Relaxed surfaces of Ag2TaNbO6 (C2/m)

Miller indices refer to the conventional cell with roughly a = 9.6 Å, b = 8.4 Å, c = 7.2 Å, beta = 85.8°. A slab's termination, or an adsorbate's site, needn't be the most stable one. Unless it was free, the lattice is the bulk crystal's, which may come from another functional.

A (110) slab with CO added as an adsorbate (8 Ag, 1 C, 4 Nb, 25 O and 4 Ta atoms), relaxed in r2SCAN with the first 20 atoms held:
42
Lattice="6.3361 0 0 -0.413 7.1776 0 0 0 26.6967" pbc="T T F"
O 5.583 1.017 6.044
O 1.623 2.361 6.494
Ag 5.893 6.283 6.471
Ag 2.59 0.51 6.556
O 4.22 3.366 6.731
O 0.492 4.422 6.815
O 2.858 5.757 6.788
Ta 5.974 2.56 6.917
Nb 2.479 4.055 7.193
O 6.012 2.161 8.735
O 2.44 3.835 9.103
O 4.992 6.891 10.178
O 1.679 1.248 10.399
Nb 5.985 1.375 10.509
Ag 5.856 5.088 10.697
O 4.254 2.259 10.788
Ta 2.533 3.006 10.814
Ag 2.242 6.585 10.947
O 0.539 3.357 11.307
O 3.063 4.722 11.663
O 6.192 1.184 12.532
O 2.37 2.553 12.888
Ag 0.27 6.498 13.245
Ta 0.384 2.898 13.383
O 5.009 3.684 13.383
Ag 3.326 0.838 13.671
Nb 3.27 4.541 13.667
O 1.246 4.659 13.814
O 3.822 6.191 14.101
O 0.434 2.066 15.085
O 3.271 3.695 15.429
O 2.694 1.257 16.527
Nb 0.729 1.637 16.957
Ta 3.503 3.09 17.157
Ag 3.136 6.601 17.16
O 5.243 2.354 17.443
O -0.042 7.156 17.476
O 3.909 4.774 17.899
O 1.721 2.968 18.018
Ag 5.941 5.292 18.634
C 0.836 4.621 20.065
O 1.563 4.289 20.863

A (110) slab with CO added as an adsorbate (8 Ag, 1 C, 4 Nb, 25 O and 4 Ta atoms), relaxed in r2SCAN with the first 20 atoms held:
42
Lattice="6.3361 0 0 -0.413 7.1776 0 0 0 26.6967" pbc="T T F"
O 5.583 1.017 6.044
O 1.623 2.361 6.494
Ag 5.893 6.283 6.471
Ag 2.59 0.51 6.556
O 4.22 3.366 6.731
O 0.492 4.422 6.815
O 2.858 5.757 6.788
Ta 5.974 2.56 6.917
Nb 2.479 4.055 7.193
O 6.012 2.161 8.735
O 2.44 3.835 9.103
O 4.992 6.891 10.178
O 1.679 1.248 10.399
Nb 5.985 1.375 10.509
Ag 5.856 5.088 10.697
O 4.254 2.259 10.788
Ta 2.533 3.006 10.814
Ag 2.242 6.585 10.947
O 0.539 3.357 11.307
O 3.063 4.722 11.663
O 6.185 1.188 12.528
O 2.376 2.56 12.892
Ag 0.259 6.505 13.248
Ta 0.375 2.912 13.366
O 4.992 3.655 13.41
Ag 3.38 0.828 13.524
Nb 3.26 4.533 13.704
O 1.228 4.662 13.808
O 3.832 6.2 14.031
O 0.475 2.05 15.064
O 3.247 3.779 15.484
Nb 0.542 1.854 16.967
O 2.514 1.489 17.126
Ta 3.375 3.372 17.315
O 5.133 2.603 17.413
O 0.143 0.191 17.498
Ag 3.042 6.848 17.538
Ag 0.403 5.399 17.676
O 1.371 3.518 17.781
O 3.78 4.995 18.067
C 3.355 2.851 19.717
O 3.327 2.789 20.839

A (110) slab with CO added as an adsorbate (8 Ag, 1 C, 4 Nb, 25 O and 4 Ta atoms), relaxed in r2SCAN with the first 20 atoms held:
42
Lattice="6.3361 0 0 -0.413 7.1776 0 0 0 26.6967" pbc="T T F"
O 5.583 1.017 6.044
O 1.623 2.361 6.494
Ag 5.893 6.283 6.471
Ag 2.59 0.51 6.556
O 4.22 3.366 6.731
O 0.492 4.422 6.815
O 2.858 5.757 6.788
Ta 5.974 2.56 6.917
Nb 2.479 4.055 7.193
O 6.012 2.161 8.735
O 2.44 3.835 9.103
O 4.992 6.891 10.178
O 1.679 1.248 10.399
Nb 5.985 1.375 10.509
Ag 5.856 5.088 10.697
O 4.254 2.259 10.788
Ta 2.533 3.006 10.814
Ag 2.242 6.585 10.947
O 0.539 3.357 11.307
O 3.063 4.722 11.663
O 6.189 1.191 12.534
O 2.376 2.557 12.893
Ag 0.261 6.505 13.252
Ta 0.379 2.91 13.38
O 4.996 3.656 13.4
Ag 3.399 0.827 13.488
Nb 3.265 4.539 13.69
O 1.239 4.663 13.797
O 3.846 6.202 14.007
O 0.455 2.082 15.096
O 3.264 3.766 15.473
Nb 0.387 1.924 17.006
Ta 3.197 3.387 17.295
O 0.088 0.186 17.399
O 2.386 1.54 17.508
O 4.99 2.573 17.51
O 1.245 3.643 17.553
Ag 2.79 6.803 17.848
O 3.621 4.908 18.245
Ag -0.218 5.627 18.545
C 0.136 4.408 20.098
O 0.352 3.572 20.826

A (110) slab (8 Ag, 4 Nb, 24 O and 4 Ta atoms), relaxed in HSE06+D4 with the first 20 atoms held:
40
Lattice="6.3361 0 0 -0.413 7.1776 0 0 0 26.6967" pbc="T T F"
O 5.583 1.017 6.044
O 1.623 2.361 6.494
Ag 5.893 6.283 6.471
Ag 2.59 0.51 6.556
O 4.22 3.366 6.731
O 0.492 4.422 6.815
O 2.858 5.757 6.788
Ta 5.974 2.56 6.917
Nb 2.479 4.055 7.193
O 6.012 2.161 8.735
O 2.44 3.835 9.103
O 4.992 6.891 10.178
O 1.679 1.248 10.399
Nb 5.985 1.375 10.509
Ag 5.856 5.088 10.697
O 4.254 2.259 10.788
Ta 2.533 3.006 10.814
Ag 2.242 6.585 10.947
O 0.539 3.357 11.307
O 3.063 4.722 11.663
O 6.184 1.206 12.51
O 2.37 2.573 12.876
Ta 0.369 2.935 13.343
Ag 0.19 6.523 13.346
O 4.998 3.69 13.392
Ag 3.397 0.872 13.576
Nb 3.245 4.535 13.666
O 1.231 4.67 13.788
O 3.772 6.188 14.036
O 0.463 2.062 15.033
O 3.239 3.701 15.405
Nb 0.428 1.818 16.918
Ta 3.267 3.292 17.213
O 0.069 0.115 17.265
O 2.41 1.443 17.291
O 5.028 2.488 17.387
Ag 0.279 5.337 17.53
O 1.283 3.498 17.608
Ag 2.962 6.767 17.653
O 3.646 4.829 18.085

A (110) slab with CO added as an adsorbate (8 Ag, 1 C, 4 Nb, 25 O and 4 Ta atoms), relaxed in HSE06+D4 with the first 20 atoms held:
42
Lattice="6.3361 0 0 -0.413 7.1776 0 0 0 26.6967" pbc="T T F"
O 5.583 1.017 6.044
O 1.623 2.361 6.494
Ag 5.893 6.283 6.471
Ag 2.59 0.51 6.556
O 4.22 3.366 6.731
O 0.492 4.422 6.815
O 2.858 5.757 6.788
Ta 5.974 2.56 6.917
Nb 2.479 4.055 7.193
O 6.012 2.161 8.735
O 2.44 3.835 9.103
O 4.992 6.891 10.178
O 1.679 1.248 10.399
Nb 5.985 1.375 10.509
Ag 5.856 5.088 10.697
O 4.254 2.259 10.788
Ta 2.533 3.006 10.814
Ag 2.242 6.585 10.947
O 0.539 3.357 11.307
O 3.063 4.722 11.663
O 6.193 1.2 12.509
O 2.366 2.57 12.874
Ag 0.202 6.509 13.325
Ta 0.376 2.921 13.352
O 5.006 3.697 13.379
Nb 3.254 4.534 13.643
Ag 3.344 0.885 13.729
O 1.243 4.663 13.801
O 3.778 6.175 14.073
O 0.432 2.059 15.041
O 3.263 3.688 15.392
O 2.687 1.252 16.458
Nb 0.719 1.633 16.898
Ta 3.493 3.054 17.103
Ag 3.098 6.566 17.093
O 5.238 2.339 17.376
O -0.027 7.165 17.405
O 3.854 4.732 17.87
O 1.713 2.926 17.965
Ag 5.892 5.247 18.539
C 0.96 4.697 19.918
O 1.752 4.453 20.674
